Relaxed structures: Cu2SnBr6

Hydrostatic pressure was applied to Cu2SnBr6. The atoms and the lattice relaxed at each pressure.

Cu2SnBr6 (R-3), relaxed in vdW-DF2 (VASP):
{"group": "R-3", "cell": {"a": 6.979, "c": 19.917}, "sites": [["Br", "18f", 0.0037, 0.3496, 0.2503], ["Cu", "6c", 0, 0, 0.2558], ["Sn", "3a", 0, 0, 0]]}

Cu2SnBr6 (R-3), relaxed in PBEsol+D3(BJ) (Quantum ESPRESSO):
{"group": "R-3", "cell": {"a": 6.541, "c": 18.059}, "sites": [["Br", "18f", 0.0098, 0.3583, 0.2487], ["Cu", "6c", 0, 0, 0.2609], ["Sn", "3a", 0, 0, 0]]}

Cu2SnBr6 (R-3), relaxed in r2SCAN+D3(BJ)-ATM (our DFT code):
{"group": "R-3", "cell": {"a": 6.696, "c": 18.953}, "sites": [["Br", "18f", 0.002, 0.3504, 0.7485], ["Cu", "6c", 0, 0, 0.262], ["Sn", "3a", 0, 0, 0]]}

Cu2SnBr6 (R-3), relaxed in LDA (CP2K):
{"group": "R-3", "cell": {"a": 6.598, "c": 18.276}, "sites": [["Br", "18f", 0.0073, 0.3549, 0.2495], ["Cu", "6c", 0, 0, 0.2631], ["Sn", "3a", 0, 0, 0]]}

Cu2SnBr6 (R-3), at 2 GPa, relaxed in HSE06+D3 (VASP):
{"group": "R-3", "cell": {"a": 6.597, "c": 18.246}, "sites": [["Br", "18f", 0.0001, 0.6428, 0.2499], ["Cu", "6c", 0, 0, 0.2634], ["Sn", "3a", 0, 0, 0]]}

Cu2SnBr6 (R-3), at 2 GPa, relaxed in rVV10 (our DFT code):
{"group": "R-3", "cell": {"a": 6.649, "c": 18.195}, "sites": [["Br", "18f", 0.0137, 0.3619, 0.2473], ["Cu", "6c", 0, 0, 0.2566], ["Sn", "3a", 0, 0, 0]]}

Cu2SnBr6 (R-3), at 2 GPa, relaxed in r2SCAN+D3(BJ) (our DFT code):
{"group": "R-3", "cell": {"a": 6.563, "c": 18.019}, "sites": [["Br", "18f", 0.0064, 0.6488, 0.2487], ["Cu", "6c", 0, 0, 0.2608], ["Sn", "3a", 0, 0, 0]]}

Cu2SnBr6 (R-3), at 2 GPa, relaxed in vdW-DF2 (VASP):
{"group": "R-3", "cell": {"a": 6.823, "c": 18.885}, "sites": [["Br", "18f", 0.0116, 0.3595, 0.2479], ["Cu", "6c", 0, 0, 0.2542], ["Sn", "3a", 0, 0, 0]]}

Cu2SnBr6 (R-3), at 2 GPa, relaxed in r2SCAN+D3(BJ)-ATM (our DFT code):
{"group": "R-3", "cell": {"a": 6.572, "c": 18.083}, "sites": [["Br", "18f", 0.0059, 0.3571, 0.2489], ["Cu", "6c", 0, 0, 0.2607], ["Sn", "3a", 0, 0, 0]]}

Cu2SnBr6 (R-3), at 4 GPa, relaxed in HSE06+D3 (VASP):
{"group": "R-3", "cell": {"a": 6.505, "c": 17.588}, "sites": [["Br", "18f", 0.0058, 0.6437, 0.2481], ["Cu", "6c", 0, 0, 0.2677], ["Sn", "3a", 0, 0, 0]]}

Cu2SnBr6 (R-3), at 4 GPa, relaxed in rVV10 (our DFT code):
{"group": "R-3", "cell": {"a": 6.572, "c": 17.678}, "sites": [["Br", "18f", 0.0152, 0.6987, 0.5798], ["Cu", "6c", 0, 0, 0.2591], ["Sn", "3a", 0, 0, 0]]}

Cu2SnBr6 (R-3), at 4 GPa, relaxed in r2SCAN+D3(BJ) (our DFT code):
{"group": "R-3", "cell": {"a": 6.485, "c": 17.516}, "sites": [["Br", "18f", 0.0105, 0.6489, 0.2475], ["Cu", "6c", 0, 0, 0.2641], ["Sn", "3a", 0, 0, 0]]}

Cu2SnBr6 (R-3), at 4 GPa, relaxed in vdW-DF2 (VASP):
{"group": "R-3", "cell": {"a": 6.725, "c": 18.283}, "sites": [["Br", "18f", 0.0154, 0.6511, 0.2468], ["Cu", "6c", 0, 0, 0.2554], ["Sn", "3a", 0, 0, 0]]}

Cu2SnBr6 (R-3), at 4 GPa, relaxed in r2SCAN+D3(BJ)-ATM (our DFT code):
{"group": "R-3", "cell": {"a": 6.492, "c": 17.572}, "sites": [["Br", "18f", 0.0101, 0.3613, 0.2476], ["Cu", "6c", 0, 0, 0.2634], ["Sn", "3a", 0, 0, 0]]}

Cu2SnBr6 (R-3), at 8 GPa, relaxed in HSE06+D3 (VASP):
{"group": "R-3", "cell": {"a": 6.317, "c": 16.809}, "sites": [["Br", "18f", 0.0038, 0.6617, 0.245], ["Cu", "6c", 0, 0, 0.3246], ["Sn", "3a", 0, 0, 0]]}

Cu2SnBr6 (R-3), at 8 GPa, relaxed in rVV10 (our DFT code):
{"group": "R-3", "cell": {"a": 6.419, "c": 16.767}, "sites": [["Br", "18f", 0.0039, 0.3454, 0.0907], ["Cu", "6c", 0, 0, 0.3292], ["Sn", "3a", 0, 0, 0]]}

Cu2SnBr6 (R-3), at 8 GPa, relaxed in r2SCAN+D3(BJ) (our DFT code):
{"group": "R-3", "cell": {"a": 6.294, "c": 16.821}, "sites": [["Br", "18f", 0.003, 0.6744, 0.4219], ["Cu", "6c", 0, 0, 0.3286], ["Sn", "3a", 0, 0, 0]]}

Cu2SnBr6 (R-3), at 8 GPa, relaxed in LDA+U (VASP):
{"group": "R-3", "cell": {"a": 6.167, "c": 16.536}, "sites": [["Br", "18f", 0.0032, 0.6591, 0.0895], ["Cu", "6c", 0, 0, 0.3313], ["Sn", "3a", 0, 0, 0]]}

Cu2SnBr6 (R-3), at 8 GPa, relaxed in vdW-DF2 (VASP):
{"group": "R-3", "cell": {"a": 6.583, "c": 17.064}, "sites": [["Br", "18f", 0.0046, 0.6601, 0.0905], ["Cu", "6c", 0, 0, 0.328], ["Sn", "3a", 0, 0, 0]]}

Cu2SnBr6 (R-3), at 8 GPa, relaxed in PBEsol+D3(BJ) (Quantum ESPRESSO):
{"group": "R-3", "cell": {"a": 6.196, "c": 16.406}, "sites": [["Br", "18f", 0.0028, 0.6567, 0.0909], ["Cu", "6c", 0, 0, 0.3309], ["Sn", "3a", 0, 0, 0]]}

Cu2SnBr6 (R-3), at 8 GPa, relaxed in r2SCAN+D3(BJ)-ATM (our DFT code):
{"group": "R-3", "cell": {"a": 6.302, "c": 16.851}, "sites": [["Br", "18f", 0.0028, 0.3286, 0.4218], ["Cu", "6c", 0, 0, 0.3285], ["Sn", "3a", 0, 0, 0]]}

Cu2SnBr6 (R-3), at 8 GPa, relaxed in LDA (SIESTA):
{"group": "R-3", "cell": {"a": 6.222, "c": 16.46}, "sites": [["Br", "18f", 0.0008, 0.3481, 0.091], ["Cu", "6c", 0, 0, 0.3329], ["Sn", "3a", 0, 0, 0]]}
